Relaxed surfaces of OCs2 (P63/mmc)

Miller indices refer to the conventional cell with roughly a = 4.0 Å, c = 13.3 Å. A slab's termination, or an adsorbate's site, needn't be the most stable one. Unless it was free, the lattice is the bulk crystal's, which may come from another functional.

A (0001) slab (4 Cs and 2 O atoms), relaxed in r2SCAN+rVV10 with the first 2 atoms held:
6
Lattice="3.9207 0 0 -1.9604 3.3955 0 0 0 26.3634" pbc="T T F"
Cs 0 2.264 11.459
Cs 1.96 1.132 14.905
Cs 0 2.264 8.129
O 1.96 1.132 9.798
O 0 2.264 16.565
Cs 1.96 1.132 18.234

A (11-28) slab (36 Cs and 18 O atoms), relaxed in r2SCAN+rVV10 with the first 18 atoms held:
54
Lattice="6.7909 0 0 0 20.6472 0 0 0 26.648" pbc="T T F"
O 1.132 5.062 12.049
Cs 2.264 7.614 12.015
O 5.659 15.386 12.049
Cs 4.527 17.938 12.015
Cs 2.264 2.51 12.083
Cs 4.527 12.834 12.083
O 4.527 3.573 13.324
Cs 5.659 6.125 13.29
O 2.264 13.897 13.324
Cs 1.132 16.449 13.29
Cs 5.659 1.021 13.358
Cs 1.132 11.345 13.358
O 1.132 2.084 14.599
Cs 2.264 4.636 14.565
Cs 4.527 9.856 14.633
O 5.659 12.408 14.599
Cs 4.527 14.96 14.565
Cs 2.264 20.179 14.633
Cs 1.269 1.862 7.575
Cs 5.522 12.185 7.575
Cs 5.555 7.326 8.054
Cs 1.235 17.649 8.054
Cs 2.051 10.079 8.432
O 4.877 10.082 8.449
O 1.914 20.405 8.449
Cs 4.74 20.403 8.432
Cs 2.227 5.524 9.401
Cs 4.564 15.848 9.401
O 1.1 7.981 9.49
O 5.691 18.304 9.49
Cs 5.639 4.05 10.705
O 4.502 6.592 10.674
Cs 1.152 14.373 10.705
O 2.289 16.916 10.674
Cs 5.711 9.101 10.898
Cs 1.08 19.425 10.898
Cs 1.08 8.368 15.75
Cs 5.711 18.692 15.75
Cs 5.639 3.096 15.943
Cs 1.152 13.42 15.943
O 4.502 0.554 15.974
O 2.289 10.878 15.974
Cs 2.227 1.622 17.247
O 5.691 9.489 17.158
Cs 4.564 11.946 17.247
O 1.1 19.813 17.158
O 1.914 7.388 18.198
Cs 4.74 7.39 18.216
Cs 2.051 17.714 18.216
O 4.877 17.712 18.198
Cs 1.235 10.144 18.594
Cs 5.555 20.468 18.594
Cs 1.269 5.285 19.073
Cs 5.522 15.608 19.073

A (0001) slab (8 Cs and 4 O atoms), relaxed in r2SCAN+rVV10 with the first 6 atoms held:
12
Lattice="3.9207 0 0 -1.9604 3.3955 0 0 0 39.7929" pbc="T T F"
Cs 1.96 1.132 14.905
O 0 2.264 16.539
Cs 1.96 1.132 18.173
Cs 0 2.264 21.619
O 1.96 1.132 23.254
Cs 0 2.264 24.888
Cs 0 2.264 7.963
O 1.96 1.132 9.629
Cs 0 2.264 11.289
Cs 1.96 1.132 28.503
O 0 2.264 30.164
Cs 1.96 1.132 31.83
